Relaxed structures: P-6m2 InSe(0001) on P4mm BaTiO3(100)

6 cells of InSe(0001) on 5 of BaTiO3(100), with [1-210] along [010]; the film is strained by −1.2% and −3.5% in the plane and +1.8% along its normal. The learned potential PET-MAD placed the film on the substrate, for up to three pairs of terminations. DFT then relaxed up to 6 Å on each side of the interface, with the rest of the substrate held and the rest of the film rigid, and the same atoms of each slab alone.

The interface (25 Ba, 48 In, 75 O, 48 Se and 25 Ti atoms), relaxed in r2SCAN+rVV10:
221
Lattice="3.9762 0 0 0 20.1895 0 0 0 67.2" pbc="T T F"
O 0.096 1.929 7.411
O 2.035 3.887 7.433
O 0.096 5.967 7.411
O 2.035 7.925 7.433
O 0.096 10.005 7.411
O 2.035 11.963 7.433
O 0.096 14.043 7.411
O 2.035 16.001 7.433
O 0.096 18.081 7.411
O 2.035 20.039 7.433
Ti 1.912 2.096 7.543
Ti 1.912 6.134 7.543
Ti 1.912 10.172 7.543
Ti 1.912 14.21 7.543
Ti 1.912 18.248 7.543
Ba 3.957 0.009 9.344
Ba 3.957 4.047 9.344
Ba 3.957 8.085 9.344
Ba 3.957 12.122 9.344
Ba 3.957 16.16 9.344
O 2.011 1.966 9.424
O 2.011 6.004 9.424
O 2.011 10.042 9.424
O 2.011 14.08 9.424
O 2.011 18.118 9.424
O 0.048 1.962 11.411
Ti 1.919 2.101 11.429
O 2.007 3.935 11.414
O 0.048 6 11.411
Ti 1.919 6.139 11.429
O 2.007 7.973 11.414
O 0.048 10.038 11.411
Ti 1.919 10.177 11.429
O 2.007 12.011 11.414
O 0.048 14.076 11.411
Ti 1.919 14.215 11.429
O 2.007 16.049 11.414
O 0.048 18.114 11.411
Ti 1.919 18.253 11.429
O 2.007 20.087 11.414
Ba 0 0.013 13.397
O 1.988 1.974 13.397
Ba 0 4.051 13.397
O 1.988 6.012 13.397
Ba 0 8.088 13.397
O 1.988 10.05 13.397
Ba 0 12.126 13.397
O 1.988 14.088 13.397
Ba 0 16.164 13.397
O 1.988 18.126 13.397
O 0 1.974 15.385
Ti 1.988 2.087 15.385
O 1.988 3.953 15.385
O 0 6.012 15.385
Ti 1.988 6.125 15.385
O 1.988 7.991 15.385
O 0 10.05 15.385
Ti 1.988 10.163 15.385
O 1.988 12.029 15.385
O 0 14.088 15.385
Ti 1.988 14.201 15.385
O 1.988 16.067 15.385
O 0 18.126 15.385
Ti 1.988 18.239 15.385
O 1.988 20.105 15.385
Ba 0 0.013 17.373
O 1.988 1.974 17.373
Ba 0 4.051 17.373
O 1.988 6.012 17.373
Ba 0 8.088 17.373
O 1.988 10.05 17.373
Ba 0 12.126 17.373
O 1.988 14.088 17.373
Ba 0 16.164 17.373
O 1.988 18.126 17.373
O 0 1.974 19.361
Ti 1.988 2.087 19.361
O 1.988 3.953 19.361
O 0 6.012 19.361
Ti 1.988 6.125 19.361
O 1.988 7.991 19.361
O 0 10.05 19.361
Ti 1.988 10.163 19.361
O 1.988 12.029 19.361
O 0 14.088 19.361
Ti 1.988 14.201 19.361
O 1.988 16.067 19.361
O 0 18.126 19.361
Ti 1.988 18.239 19.361
O 1.988 20.105 19.361
Ba 3.974 0.015 21.328
O 1.988 1.974 21.328
Ba 3.976 4.045 21.329
O 1.99 6.007 21.325
Ba 3.974 8.087 21.325
O 1.991 10.052 21.324
Ba 3.974 12.125 21.327
O 1.988 14.087 21.325
Ba 3.974 16.159 21.327
O 1.991 18.127 21.327
O 1.99 8.007 23.35
O 0 1.984 23.366
Ti 1.987 2.071 23.392
O 1.989 3.969 23.369
O 0.006 6.013 23.353
Ti 1.978 6.103 23.379
O 0.012 10.068 23.351
Ti 1.967 10.154 23.383
O 1.991 12.053 23.364
O 0.001 14.097 23.359
Ti 1.985 14.181 23.387
O 1.99 16.085 23.357
O 0.01 18.142 23.35
Ti 1.968 18.225 23.375
O 1.99 20.126 23.365
Ba 3.97 0.014 25.249
Ba 3.969 8.088 25.211
Ba 3.971 16.169 25.228
O 1.988 1.971 25.278
Ba 3.975 4.052 25.258
O 1.992 6.014 25.264
O 1.996 10.049 25.264
Ba 3.97 12.133 25.257
O 1.989 14.086 25.272
O 1.994 18.12 25.262
Se 2.054 18.49 28.53
Se 0.066 1.663 28.579
Se 2.053 5.014 28.557
Se 2.051 11.764 28.564
Se 0.067 15.129 28.621
Se 0.069 8.393 28.662
In 2.055 0.549 29.901
In 0.064 3.924 29.915
In 2.057 7.246 29.934
In 0.062 10.688 29.922
In 2.056 14.016 29.919
In 0.066 17.43 29.907
In 2.054 0.563 32.687
In 0.066 3.924 32.697
In 2.054 7.287 32.704
In 0.066 10.662 32.702
In 2.054 14.026 32.697
In 0.066 17.393 32.692
Se 0.066 1.663 34.011
Se 2.054 5.028 34.011
Se 0.066 8.393 34.011
Se 2.054 11.758 34.011
Se 0.066 15.123 34.011
Se 2.054 18.488 34.011
Se 2.056 0.544 37.183
Se 0.068 3.909 37.183
Se 2.056 7.274 37.183
Se 0.068 10.639 37.183
Se 2.056 14.004 37.183
Se 0.068 17.369 37.183
In 2.056 2.807 38.504
In 0.068 6.172 38.504
In 2.056 9.536 38.504
In 0.068 12.901 38.504
In 2.056 16.266 38.504
In 0.068 19.631 38.504
In 2.056 2.812 41.288
In 0.068 6.177 41.288
In 2.056 9.542 41.288
In 0.068 12.907 41.288
In 2.056 16.272 41.288
In 0.068 19.637 41.288
Se 2.055 0.548 42.608
Se 0.068 3.913 42.608
Se 2.055 7.278 42.608
Se 0.068 10.643 42.608
Se 2.055 14.008 42.608
Se 0.068 17.372 42.608
Se 0.067 1.659 45.78
Se 2.055 5.024 45.78
Se 0.067 8.389 45.78
Se 2.055 11.754 45.78
Se 0.067 15.119 45.78
Se 2.055 18.484 45.78
In 2.055 0.558 47.099
In 0.067 3.923 47.099
In 2.055 7.288 47.099
In 0.067 10.653 47.099
In 2.055 14.018 47.099
In 0.067 17.383 47.099
In 2.054 0.564 49.883
In 0.066 3.929 49.883
In 2.054 7.293 49.883
In 0.066 10.658 49.883
In 2.054 14.023 49.883
In 0.066 17.388 49.883
Se 0.066 1.663 51.201
Se 2.054 5.028 51.201
Se 0.066 8.393 51.201
Se 2.054 11.758 51.201
Se 0.066 15.123 51.201
Se 2.054 18.488 51.201
Se 2.056 0.544 54.373
Se 0.068 3.909 54.373
Se 2.056 7.274 54.373
Se 0.068 10.639 54.373
Se 2.056 14.004 54.373
Se 0.068 17.369 54.373
In 2.056 2.807 55.694
In 0.068 6.172 55.694
In 2.056 9.536 55.694
In 0.068 12.901 55.694
In 2.056 16.266 55.694
In 0.068 19.631 55.694
In 2.067 2.812 58.478
In 0.078 6.177 58.478
In 2.067 9.542 58.478
In 0.078 12.907 58.478
In 2.067 16.272 58.478
In 0.078 19.637 58.478
Se 2.066 0.549 59.797
Se 0.078 3.914 59.797
Se 2.066 7.279 59.797
Se 0.078 10.644 59.797
Se 2.066 14.009 59.797
Se 0.078 17.374 59.797

The strained slab of P-6m2 InSe(0001) alone (48 In and 48 Se atoms), relaxed in r2SCAN+rVV10:
96
Lattice="3.9762 0 0 0 20.1895 0 0 0 44.8" pbc="T T F"
Se 0.073 1.667 6.795
Se 2.059 5.032 6.795
Se 0.074 8.396 6.795
Se 2.062 11.762 6.795
Se 0.072 15.127 6.795
Se 2.061 18.492 6.795
In 2.061 0.566 8.116
In 0.072 3.931 8.116
In 2.061 7.295 8.116
In 0.073 10.66 8.116
In 2.06 14.026 8.116
In 0.073 17.39 8.116
In 2.057 0.563 10.902
In 0.069 3.928 10.902
In 2.057 7.293 10.902
In 0.07 10.658 10.902
In 2.057 14.022 10.902
In 0.069 17.388 10.902
Se 0.069 1.664 12.219
Se 2.057 5.029 12.219
Se 0.069 8.394 12.219
Se 2.057 11.759 12.219
Se 0.069 15.124 12.219
Se 2.057 18.488 12.219
Se 2.059 0.545 15.391
Se 0.071 3.91 15.391
Se 2.059 7.275 15.391
Se 0.071 10.64 15.391
Se 2.059 14.004 15.391
Se 0.071 17.369 15.391
In 2.059 2.807 16.712
In 0.071 6.172 16.712
In 2.059 9.537 16.712
In 0.071 12.902 16.712
In 2.059 16.267 16.712
In 0.071 19.632 16.712
In 2.059 2.813 19.496
In 0.071 6.178 19.496
In 2.059 9.543 19.496
In 0.071 12.908 19.496
In 2.059 16.273 19.496
In 0.071 19.637 19.496
Se 2.059 0.548 20.816
Se 0.071 3.913 20.816
Se 2.059 7.278 20.816
Se 0.071 10.643 20.816
Se 2.059 14.008 20.816
Se 0.071 17.373 20.816
Se 0.07 1.66 23.989
Se 2.058 5.025 23.989
Se 0.07 8.39 23.989
Se 2.058 11.755 23.989
Se 0.07 15.12 23.989
Se 2.058 18.485 23.989
In 2.058 0.559 25.308
In 0.07 3.924 25.308
In 2.058 7.289 25.308
In 0.07 10.653 25.308
In 2.058 14.018 25.308
In 0.07 17.383 25.308
In 2.058 0.564 28.092
In 0.07 3.929 28.092
In 2.058 7.294 28.092
In 0.07 10.659 28.092
In 2.058 14.024 28.092
In 0.07 17.389 28.092
Se 0.069 1.664 29.409
Se 2.057 5.029 29.409
Se 0.069 8.394 29.409
Se 2.057 11.759 29.409
Se 0.069 15.124 29.409
Se 2.057 18.488 29.409
Se 2.059 0.545 32.581
Se 0.071 3.91 32.581
Se 2.059 7.275 32.581
Se 0.071 10.64 32.581
Se 2.059 14.004 32.581
Se 0.071 17.369 32.581
In 2.059 2.807 33.903
In 0.071 6.172 33.903
In 2.059 9.537 33.903
In 0.071 12.902 33.903
In 2.059 16.267 33.903
In 0.071 19.632 33.903
In 2.07 2.813 36.686
In 0.082 6.178 36.686
In 2.07 9.543 36.686
In 0.082 12.908 36.686
In 2.07 16.273 36.686
In 0.082 19.638 36.686
Se 2.069 0.55 38.005
Se 0.081 3.915 38.005
Se 2.069 7.28 38.005
Se 0.081 10.645 38.005
Se 2.069 14.01 38.005
Se 0.081 17.375 38.005
